Relaxed crystal structures

Tl2NiMn2O6 (R-3), relaxed in r2SCAN+rVV10:
{"group": "R-3", "cell": {"a": 4.976, "c": 22.441}, "sites": [["Tl", "6c", 0, 0, 0.1265], ["Ni", "3a", 0, 0, 0], ["Mn", "6c", 0, 0, 0.3333], ["O", "18f", 0, 0.3537, 0.9548]]}

Ca2Mn3O8 (C2/m), relaxed in r2SCAN+rVV10:
{"group": "C2/m", "cell": {"a": 10.967, "b": 5.804, "c": 4.921, "beta": 109.65}, "sites": [["Ca", "4i", 0.7251, 0, 0.6665], ["Mn", "2c", 0, 0, 0.5], ["Mn", "4g", 0, 0.2598, 0], ["O", "8j", 0.1003, 0.2226, 0.3913], ["O", "4i", 0.0966, 0, 0.9017], ["O", "4i", 0.6037, 0, 0.9612]]}

NiMnO3 (R-3), relaxed in PBE+U:
{"group": "R-3", "cell": {"a": 4.992, "c": 13.846}, "sites": [["Ni", "6c", 0, 0, 0.3574], ["Mn", "6c", 0, 0, 0.1573], ["O", "18f", 0.3145, 0.0207, 0.2441]]}

SrMnO3 (P63/mmc), relaxed in r2SCAN+rVV10:
{"group": "P6_3/mmc", "cell": {"a": 5.418, "c": 9.012}, "sites": [["Sr", "2a", 0, 0, 0], ["Sr", "2c", "1/3", "2/3", 0.25], ["Mn", "4f", "1/3", "2/3", 0.6132], ["O", "6g", 0.5, 0, 0], ["O", "6h", 0.8198, 0.6396, 0.25]]}

CaMnO3 (R-3), relaxed in r2SCAN+rVV10:
{"group": "R-3", "cell": {"a": 5.137, "c": 14.909}, "sites": [["Ca", "6c", 0, 0, 0.366], ["Mn", "6c", 0, 0, 0.1617], ["O", "18f", 0.3226, 0.0539, 0.2383]]}

Cu2Mn3O8 (C2/m), relaxed in r2SCAN+rVV10:
{"group": "C2/m", "cell": {"a": 9.549, "b": 5.596, "c": 4.893, "beta": 100.59}, "sites": [["Cu", "4i", 0.7191, 0, 0.5681], ["Mn", "2c", 0, 0, 0.5], ["Mn", "4g", 0, 0.2592, 0], ["O", "8j", 0.1181, 0.2298, 0.3634], ["O", "4i", 0.1014, 0, 0.8623], ["O", "4i", 0.605, 0, 0.8887]]}

Ca2Mn3O8 (R-3m), relaxed in r2SCAN+rVV10:
{"group": "R-3m", "cell": {"a": 5.779, "c": 15.446}, "sites": [["Ca", "6c", 0, 0, 0.1494], ["Mn", "9e", 0.5, 0, 0], ["O", "6c", 0, 0, 0.3976], ["O", "18h", 0.8174, 0.1826, 0.0661]]}

YMn2O5(OH) (Cm), relaxed in r2SCAN+rVV10:
{"group": "Cm", "cell": {"a": 5.069, "b": 8.498, "c": 4.699, "beta": 90.7}, "sites": [["Y", "2a", 0, 0, 0], ["Mn", "4b", 0.0234, 0.326, 0.4806], ["O", "2a", 0.3918, 0, 0.7301], ["O", "2a", 0.6302, 0, 0.2515], ["O", "4b", 0.8371, 0.1786, 0.6947], ["O", "4b", 0.2051, 0.183, 0.2689], ["H", "2a", 0.492, 0, 0.9144]]}

LaMn2O5(OH) (Cm), relaxed in r2SCAN+rVV10:
{"group": "Cm", "cell": {"a": 5.144, "b": 8.612, "c": 4.965, "beta": 90.89}, "sites": [["La", "2a", 0, 0, 0], ["Mn", "4b", 0.0321, 0.3259, 0.4668], ["O", "2a", 0.4038, 0, 0.702], ["O", "2a", 0.6161, 0, 0.2495], ["O", "4b", 0.8446, 0.1804, 0.6686], ["O", "4b", 0.2218, 0.1937, 0.2597], ["H", "2a", 0.4945, 0, 0.8775]]}

YMn2O5(OH) (P21), relaxed in r2SCAN+rVV10:
{"group": "P2_1", "cell": {"a": 4.937, "b": 8.694, "c": 4.719, "beta": 89.91}, "sites": [["Y", "2a", 0.7239, 0, 0.992], ["Mn", "2a", 0.7464, 0.3486, 0.5107], ["Mn", "2a", 0.743, 0.6749, 0.4826], ["O", "2a", 0.9341, 0.1955, 0.2634], ["O", "2a", 0.94, 0.8191, 0.2592], ["O", "2a", 0.3823, 0.0126, 0.2894], ["O", "2a", 0.1107, 0.0068, 0.7146], ["O", "2a", 0.5672, 0.1956, 0.7257], ["O", "2a", 0.5698, 0.8246, 0.7023], ["H", "2a", 0.9876, 0.2475, 0.0837]]}

Mn2ScO5(OH) (Cm), relaxed in r2SCAN:
{"group": "Cm", "cell": {"a": 4.972, "b": 8.384, "c": 4.481, "beta": 91.18}, "sites": [["Sc", "2a", 0, 0, 0], ["Mn", "4b", 0.0215, 0.3259, 0.486], ["O", "2a", 0.3819, 0, 0.7427], ["O", "2a", 0.6467, 0, 0.2472], ["O", "4b", 0.8415, 0.1744, 0.7122], ["O", "4b", 0.1949, 0.175, 0.2661], ["H", "2a", 0.4916, 0, 0.9357]]}

LuMn2O5(OH) (Cm), relaxed in r2SCAN:
{"group": "Cm", "cell": {"a": 5.044, "b": 8.485, "c": 4.635, "beta": 90.87}, "sites": [["Lu", "2a", 0, 0, 0], ["Mn", "4b", 0.0226, 0.326, 0.4828], ["O", "2a", 0.3882, 0, 0.7352], ["O", "2a", 0.6359, 0, 0.251], ["O", "4b", 0.8382, 0.1776, 0.7006], ["O", "4b", 0.2008, 0.1801, 0.2694], ["H", "2a", 0.4917, 0, 0.9212]]}

Mn2ScO5(OH) (Cm), relaxed in r2SCAN+rVV10:
{"group": "Cm", "cell": {"a": 4.964, "b": 8.365, "c": 4.462, "beta": 91.1}, "sites": [["Sc", "2a", 0, 0, 0], ["Mn", "4b", 0.0205, 0.326, 0.4864], ["O", "2a", 0.3811, 0, 0.7436], ["O", "2a", 0.646, 0, 0.2469], ["O", "4b", 0.8405, 0.1745, 0.7134], ["O", "4b", 0.1945, 0.175, 0.2656], ["H", "2a", 0.4913, 0, 0.9381]]}
